Relaxed surfaces of ScZr2N3 (Immm)

Miller indices refer to the conventional cell with roughly a = 3.2 Å, b = 4.6 Å, c = 9.8 Å. A slab's termination, or an adsorbate's site, needn't be the most stable one. Unless it was free, the lattice is the bulk crystal's, which may come from another functional.

A (103) slab (12 N, 4 Sc and 8 Zr atoms), relaxed in RPBE:
24
Lattice="4.5851 0 0 -2.2925 6.8924 0 0 0 21.9217" pbc="T T F"
N 0 2.314 7.499
N 2.293 4.619 7.497
N 0 6.89 7.51
Zr 0 0.032 7.641
Sc 2.293 2.312 7.603
Zr 0 4.597 7.642
N 0 0.013 9.739
N 2.293 2.297 9.739
N 0 4.644 9.771
Sc 2.293 0.051 9.867
Zr 0 2.312 9.853
Zr 2.293 4.588 9.866
Zr 0 0.059 12.055
Zr 2.293 2.336 12.068
Sc 0 4.596 12.055
N 2.293 0.003 12.151
N 0 2.35 12.182
N 2.293 4.634 12.183
Zr 2.293 0.05 14.279
Sc 0 2.335 14.318
Zr 2.293 4.616 14.281
N 0 0.028 14.425
N 2.293 2.333 14.423
N 0 4.649 14.411

A (103) slab with N added as an adsorbate (25 N, 8 Sc and 16 Zr atoms), relaxed in RPBE with the first 24 atoms held:
49
Lattice="2.2925 6.8924 0 -9.1701 0 0 0 0 21.9217" pbc="T T F"
N -4.585 2.314 6.249
N 0 2.314 6.249
N -6.878 4.619 6.247
N -2.293 4.619 6.247
N -4.585 6.89 6.26
N 0 6.89 6.26
Zr -4.585 0.032 6.391
Zr 0 0.032 6.391
Sc -6.878 2.312 6.353
Sc -2.293 2.312 6.353
Zr -4.585 4.597 6.392
Zr 0 4.597 6.392
N -4.585 0.013 8.489
N 0 0.013 8.489
N -6.878 2.297 8.489
N -2.293 2.297 8.489
N -4.585 4.644 8.521
N 0 4.644 8.521
Sc -6.878 0.051 8.617
Sc -2.293 0.051 8.617
Zr -4.585 2.312 8.603
Zr 0 2.312 8.603
Zr -6.878 4.588 8.616
Zr -2.293 4.588 8.616
Zr -4.57 0.044 10.806
Zr -0.005 0.042 10.802
Zr -6.874 2.349 10.821
Zr -2.285 2.321 10.827
Sc -4.595 4.597 10.805
Sc 0.024 4.625 10.839
N -6.876 0.012 10.914
N -2.292 0.021 10.917
N -4.581 2.339 10.939
N 0.004 2.334 10.941
N -6.864 4.627 10.942
N -2.308 4.62 10.955
Zr -6.872 0.051 13.03
N -0.034 4.586 12.984
N -9.124 0.068 13.11
Sc -4.587 2.317 13.079
Sc 0.009 2.296 13.08
Zr -6.896 4.635 13.145
Zr -2.357 4.61 13.056
N -4.583 0.012 13.163
Zr -2.27 0.002 13.152
N -6.874 2.327 13.153
N -2.296 2.316 13.173
N -4.591 4.644 13.184
N 0.387 5.026 14.308

A (103) slab with N added as an adsorbate (25 N, 8 Sc and 16 Zr atoms), relaxed in RPBE with the first 24 atoms held:
49
Lattice="2.2925 6.8924 0 -9.1701 0 0 0 0 21.9217" pbc="T T F"
N -4.585 2.314 6.249
N 0 2.314 6.249
N -6.878 4.619 6.247
N -2.293 4.619 6.247
N -4.585 6.89 6.26
N 0 6.89 6.26
Zr -4.585 0.032 6.391
Zr 0 0.032 6.391
Sc -6.878 2.312 6.353
Sc -2.293 2.312 6.353
Zr -4.585 4.597 6.392
Zr 0 4.597 6.392
N -4.585 0.013 8.489
N 0 0.013 8.489
N -6.878 2.297 8.489
N -2.293 2.297 8.489
N -4.585 4.644 8.521
N 0 4.644 8.521
Sc -6.878 0.051 8.617
Sc -2.293 0.051 8.617
Zr -4.585 2.312 8.603
Zr 0 2.312 8.603
Zr -6.878 4.588 8.616
Zr -2.293 4.588 8.616
Zr -9.145 0.022 10.832
Zr -4.6 0.045 10.795
Zr -6.88 2.339 10.824
Zr -2.286 2.326 10.819
Sc -4.592 4.597 10.811
Sc 0.013 4.598 10.812
N -6.877 0.012 10.933
N -2.296 0.01 10.924
N -4.586 2.332 10.928
N -0.001 2.347 10.95
N -6.878 4.623 10.949
N -2.293 4.621 10.926
Zr -2.377 0.045 13.046
Zr -2.313 4.595 13.028
N -0.055 0.097 13.052
Sc -4.595 2.337 13.065
Sc 0.003 2.399 13.086
N -4.545 4.588 13.096
Zr -6.837 4.65 13.145
Zr -6.894 0.014 13.152
N -4.611 0.014 13.19
N -6.889 2.348 13.158
N -2.301 2.326 13.163
N -0.007 4.658 13.164
N -6.439 6.491 14.324

A (010) slab with N added as an adsorbate (25 N, 8 Sc and 16 Zr atoms), relaxed in RPBE with the first 24 atoms held:
49
Lattice="6.4876 0 0 0 9.7632 0 0 0 21.8776" pbc="T T F"
N 1.622 4.882 6.202
N 4.866 4.882 6.202
Sc 0 0 6.343
Sc 3.244 0 6.343
N 1.622 1.635 6.258
N 4.866 1.635 6.258
N 1.622 8.128 6.258
N 4.866 8.128 6.258
Zr 0 3.256 6.363
Zr 3.244 3.256 6.363
Zr 0 6.508 6.363
Zr 3.244 6.508 6.363
N 0 0 8.491
N 3.244 0 8.491
N 0 3.286 8.452
N 3.244 3.286 8.452
N 0 6.478 8.452
N 3.244 6.478 8.452
Zr 1.622 1.61 8.602
Zr 4.866 1.61 8.602
Sc 1.622 4.882 8.577
Sc 4.866 4.882 8.577
Zr 1.622 8.153 8.602
Zr 4.866 8.153 8.602
Sc 0 0.024 10.81
Sc 3.244 0.016 10.811
Zr 3.244 3.239 10.8
Zr 0 3.252 10.786
Zr 0 6.493 10.764
Zr 3.244 6.488 10.776
N 1.617 1.6 10.942
N 4.871 1.6 10.942
N 1.623 4.884 10.897
N 4.865 4.884 10.897
N 1.625 8.161 10.921
N 4.863 8.161 10.921
N 3.244 3.346 13.013
Sc 1.591 4.929 13.046
Sc 4.897 4.929 13.046
Zr 1.628 8.141 13.009
Zr 4.86 8.142 13.009
Zr 1.646 1.631 13.135
Zr 4.841 1.631 13.135
N 0 3.249 13.105
N 0 6.518 13.125
N 3.244 6.525 13.116
N 3.244 9.696 13.108
N 0 0.014 13.203
N 3.244 2.632 14.284

A (010) slab with N added as an adsorbate (25 N, 8 Sc and 16 Zr atoms), relaxed in RPBE with the first 24 atoms held:
49
Lattice="6.4876 0 0 0 9.7632 0 0 0 21.8776" pbc="T T F"
N 1.622 4.882 6.202
N 4.866 4.882 6.202
Sc 0 0 6.343
Sc 3.244 0 6.343
N 1.622 1.635 6.258
N 4.866 1.635 6.258
N 1.622 8.128 6.258
N 4.866 8.128 6.258
Zr 0 3.256 6.363
Zr 3.244 3.256 6.363
Zr 0 6.508 6.363
Zr 3.244 6.508 6.363
N 0 0 8.491
N 3.244 0 8.491
N 0 3.286 8.452
N 3.244 3.286 8.452
N 0 6.478 8.452
N 3.244 6.478 8.452
Zr 1.622 1.61 8.602
Zr 4.866 1.61 8.602
Sc 1.622 4.882 8.577
Sc 4.866 4.882 8.577
Zr 1.622 8.153 8.602
Zr 4.866 8.153 8.602
Sc 0 -0.001 10.795
Sc 3.244 0 10.813
Zr 0 3.263 10.782
Zr 3.244 3.257 10.776
Zr 0 6.501 10.782
Zr 3.244 6.506 10.776
N 1.617 4.882 10.905
N 4.87 4.882 10.905
N 1.639 1.619 10.951
N 4.848 1.619 10.951
N 1.64 8.144 10.951
N 4.848 8.144 10.951
N 0 0 12.819
Sc 1.618 4.882 13.044
Sc 4.869 4.882 13.044
Zr 1.614 1.61 13.098
Zr 4.874 1.61 13.099
N 3.244 3.22 13.128
N 0 3.251 13.114
N 0 6.513 13.113
N 3.244 6.543 13.129
Zr 1.614 8.154 13.099
Zr 4.874 8.154 13.1
N 3.244 0.002 13.168
N 6.486 9.754 14.238

A (103) slab with CO added as an adsorbate (1 C, 24 N, 1 O, 8 Sc and 16 Zr atoms), relaxed in RPBE with the first 24 atoms held:
50
Lattice="2.2925 6.8924 0 -9.1701 0 0 0 0 21.9217" pbc="T T F"
N -4.585 2.314 6.249
N 0 2.314 6.249
N -6.878 4.619 6.247
N -2.293 4.619 6.247
N -4.585 6.89 6.26
N 0 6.89 6.26
Zr -4.585 0.032 6.391
Zr 0 0.032 6.391
Sc -6.878 2.312 6.353
Sc -2.293 2.312 6.353
Zr -4.585 4.597 6.392
Zr 0 4.597 6.392
N -4.585 0.013 8.489
N 0 0.013 8.489
N -6.878 2.297 8.489
N -2.293 2.297 8.489
N -4.585 4.644 8.521
N 0 4.644 8.521
Sc -6.878 0.051 8.617
Sc -2.293 0.051 8.617
Zr -4.585 2.312 8.603
Zr 0 2.312 8.603
Zr -6.878 4.588 8.616
Zr -2.293 4.588 8.616
Zr -4.621 0.049 10.828
Zr -9.134 0.052 10.827
Zr -6.873 2.312 10.845
Zr -2.297 2.335 10.811
Sc -4.589 4.62 10.826
Sc 0.004 4.599 10.804
N -6.878 0 10.862
N -2.293 0.008 10.905
N -4.586 2.341 10.937
N 0.002 2.348 10.941
N -6.876 4.631 10.938
N -2.295 4.628 10.94
Zr -2.291 0.04 13.03
Zr -6.872 4.611 13.042
Zr -2.298 4.617 13.044
N -4.547 0.023 13.146
N -0.04 0.03 13.146
Sc -4.578 2.341 13.078
Sc -0.008 2.341 13.081
N -4.582 4.62 13.141
Zr -6.879 0.058 13.153
N -2.291 2.332 13.159
N -6.88 2.363 13.153
N -0.003 4.648 13.156
C -6.878 0.156 15.509
O -6.875 0.26 16.666

A (103) slab with CO added as an adsorbate (1 C, 24 N, 1 O, 8 Sc and 16 Zr atoms), relaxed in RPBE with the first 24 atoms held:
50
Lattice="2.2925 6.8924 0 -9.1701 0 0 0 0 21.9217" pbc="T T F"
N -4.585 2.314 6.249
N 0 2.314 6.249
N -6.878 4.619 6.247
N -2.293 4.619 6.247
N -4.585 6.89 6.26
N 0 6.89 6.26
Zr -4.585 0.032 6.391
Zr 0 0.032 6.391
Sc -6.878 2.312 6.353
Sc -2.293 2.312 6.353
Zr -4.585 4.597 6.392
Zr 0 4.597 6.392
N -4.585 0.013 8.489
N 0 0.013 8.489
N -6.878 2.297 8.489
N -2.293 2.297 8.489
N -4.585 4.644 8.521
N 0 4.644 8.521
Sc -6.878 0.051 8.617
Sc -2.293 0.051 8.617
Zr -4.585 2.312 8.603
Zr 0 2.312 8.603
Zr -6.878 4.588 8.616
Zr -2.293 4.588 8.616
Zr 0.002 0.027 10.825
Zr -4.587 0.052 10.802
Zr -2.289 2.334 10.815
Zr -6.879 2.359 10.846
Sc -4.604 4.597 10.827
Sc 0.02 4.597 10.825
N -6.879 0.006 10.906
N -2.292 0.005 10.914
N -4.586 2.344 10.94
N 0.002 2.343 10.939
N -6.877 4.632 10.901
N -2.292 4.629 10.927
Zr -6.879 0.045 13.04
Zr -2.292 0.039 13.044
Zr -2.293 4.616 13.029
N -0.002 0.05 13.147
N -6.876 2.291 13.148
Sc -4.579 2.33 13.081
Sc -0.004 2.329 13.078
Zr -6.875 4.608 13.144
N -4.556 4.639 13.138
N -0.025 4.647 13.138
N -4.582 0.022 13.166
N -2.293 2.327 13.157
C -6.855 4.52 15.525
O -6.836 4.425 16.682

A (103) slab with H added as an adsorbate (1 H, 24 N, 8 Sc and 16 Zr atoms), relaxed in RPBE with the first 24 atoms held:
49
Lattice="2.2925 6.8924 0 -9.1701 0 0 0 0 21.9217" pbc="T T F"
N -4.585 2.314 6.249
N 0 2.314 6.249
N -6.878 4.619 6.247
N -2.293 4.619 6.247
N -4.585 6.89 6.26
N 0 6.89 6.26
Zr -4.585 0.032 6.391
Zr 0 0.032 6.391
Sc -6.878 2.312 6.353
Sc -2.293 2.312 6.353
Zr -4.585 4.597 6.392
Zr 0 4.597 6.392
N -4.585 0.013 8.489
N 0 0.013 8.489
N -6.878 2.297 8.489
N -2.293 2.297 8.489
N -4.585 4.644 8.521
N 0 4.644 8.521
Sc -6.878 0.051 8.617
Sc -2.293 0.051 8.617
Zr -4.585 2.312 8.603
Zr 0 2.312 8.603
Zr -6.878 4.588 8.616
Zr -2.293 4.588 8.616
Zr -0.042 0.045 10.814
Zr -4.543 0.05 10.813
Zr -6.881 2.333 10.821
Zr -2.288 2.308 10.832
Sc -4.582 4.597 10.811
Sc -0.004 4.626 10.826
N -6.878 0.01 10.921
N -2.293 0.014 10.891
N -4.583 2.341 10.945
N 0 2.336 10.942
N -6.879 4.626 10.946
N -2.291 4.628 10.95
Zr -6.88 0.039 13.033
Zr -6.884 4.615 13.05
Zr -2.287 4.62 13.048
N -9.161 0.021 13.136
N -4.595 0.025 13.137
Sc -4.584 2.335 13.087
N -2.292 2.337 13.133
Sc -0.001 2.336 13.082
N 0 4.63 13.13
N -6.878 2.323 13.155
N -4.584 4.645 13.158
Zr -2.291 0.046 13.293
H -2.291 0.02 15.244

A (103) slab with H added as an adsorbate (1 H, 24 N, 8 Sc and 16 Zr atoms), relaxed in RPBE with the first 24 atoms held:
49
Lattice="2.2925 6.8924 0 -9.1701 0 0 0 0 21.9217" pbc="T T F"
N -4.585 2.314 6.249
N 0 2.314 6.249
N -6.878 4.619 6.247
N -2.293 4.619 6.247
N -4.585 6.89 6.26
N 0 6.89 6.26
Zr -4.585 0.032 6.391
Zr 0 0.032 6.391
Sc -6.878 2.312 6.353
Sc -2.293 2.312 6.353
Zr -4.585 4.597 6.392
Zr 0 4.597 6.392
N -4.585 0.013 8.489
N 0 0.013 8.489
N -6.878 2.297 8.489
N -2.293 2.297 8.489
N -4.585 4.644 8.521
N 0 4.644 8.521
Sc -6.878 0.051 8.617
Sc -2.293 0.051 8.617
Zr -4.585 2.312 8.603
Zr 0 2.312 8.603
Zr -6.878 4.588 8.616
Zr -2.293 4.588 8.616
Zr -4.583 0.054 10.808
Zr -0.002 0.072 10.818
Zr -6.909 2.332 10.835
Zr -2.259 2.336 10.835
Sc -4.588 4.592 10.811
Sc 0.002 4.573 10.826
N -6.878 0.006 10.923
N -2.293 0.013 10.919
N -4.584 2.341 10.932
N 0.001 2.339 10.93
N -6.879 4.627 10.948
N -2.292 4.63 10.948
Zr -2.292 0.039 13.049
Zr -6.881 4.611 13.049
Zr -6.879 0.041 13.052
N 0 0 13.131
N -6.856 2.321 13.119
Sc -4.584 2.333 13.073
N -2.313 2.331 13.119
Zr -2.289 4.613 13.051
N 0.001 4.669 13.132
N -4.584 0.025 13.161
N -4.585 4.64 13.157
Sc -0.001 2.332 13.357
H 0.004 2.329 15.271

A (010) slab with H added as an adsorbate (1 H, 24 N, 8 Sc and 16 Zr atoms), relaxed in RPBE with the first 24 atoms held:
49
Lattice="6.4876 0 0 0 9.7632 0 0 0 21.8776" pbc="T T F"
N 1.622 4.882 6.202
N 4.866 4.882 6.202
Sc 0 0 6.343
Sc 3.244 0 6.343
N 1.622 1.635 6.258
N 4.866 1.635 6.258
N 1.622 8.128 6.258
N 4.866 8.128 6.258
Zr 0 3.256 6.363
Zr 3.244 3.256 6.363
Zr 0 6.508 6.363
Zr 3.244 6.508 6.363
N 0 0 8.491
N 3.244 0 8.491
N 0 3.286 8.452
N 3.244 3.286 8.452
N 0 6.478 8.452
N 3.244 6.478 8.452
Zr 1.622 1.61 8.602
Zr 4.866 1.61 8.602
Sc 1.622 4.882 8.577
Sc 4.866 4.882 8.577
Zr 1.622 8.153 8.602
Zr 4.866 8.153 8.602
Sc 0.022 0.031 10.819
Sc 3.222 0.031 10.819
Zr 0.017 3.253 10.792
Zr 3.226 3.253 10.792
Zr 0 6.491 10.775
Zr 3.244 6.491 10.775
N 1.622 1.614 10.913
N 4.866 1.605 10.942
N 1.622 4.88 10.901
N 4.866 4.879 10.895
N 1.622 8.167 10.937
N 4.866 8.165 10.927
Zr 4.866 1.63 13.04
Sc 4.866 4.882 13.04
Zr 1.622 8.143 13.028
Zr 4.866 8.146 13.009
N 3.252 3.254 13.09
N 6.48 3.254 13.09
Sc 1.622 4.883 13.054
N 0.001 6.526 13.106
N 3.242 6.526 13.106
N 3.256 9.757 13.137
N 6.475 9.757 13.137
Zr 1.622 1.64 13.253
H 1.622 1.613 15.213

A (010) slab with H added as an adsorbate (1 H, 24 N, 8 Sc and 16 Zr atoms), relaxed in RPBE with the first 24 atoms held:
49
Lattice="6.4876 0 0 0 9.7632 0 0 0 21.8776" pbc="T T F"
N 1.622 4.882 6.202
N 4.866 4.882 6.202
Sc 0 0 6.343
Sc 3.244 0 6.343
N 1.622 1.635 6.258
N 4.866 1.635 6.258
N 1.622 8.128 6.258
N 4.866 8.128 6.258
Zr 0 3.256 6.363
Zr 3.244 3.256 6.363
Zr 0 6.508 6.363
Zr 3.244 6.508 6.363
N 0 0 8.491
N 3.244 0 8.491
N 0 3.286 8.452
N 3.244 3.286 8.452
N 0 6.478 8.452
N 3.244 6.478 8.452
Zr 1.622 1.61 8.602
Zr 4.866 1.61 8.602
Sc 1.622 4.882 8.577
Sc 4.866 4.882 8.577
Zr 1.622 8.153 8.602
Zr 4.866 8.153 8.602
Sc 0 0.015 10.824
Sc 3.244 0.037 10.826
Zr 3.244 3.24 10.798
Zr 0 3.268 10.796
Zr 0 6.493 10.763
Zr 3.244 6.489 10.766
N 1.626 4.881 10.885
N 4.862 4.881 10.885
N 1.629 8.162 10.921
N 4.859 8.162 10.921
N 1.625 1.608 10.986
N 4.862 1.608 10.986
N 0 3.347 12.99
Sc 1.619 4.887 13.031
Sc 4.868 4.887 13.031
Zr 1.619 8.134 13.007
Zr 4.869 8.134 13.007
N 0 9.67 13.03
N 3.244 3.243 13.146
N 0 6.527 13.103
N 3.244 6.522 13.095
N 3.244 0 13.21
Zr 1.568 1.635 13.163
Zr 4.919 1.635 13.163
H 0 1.639 14.756
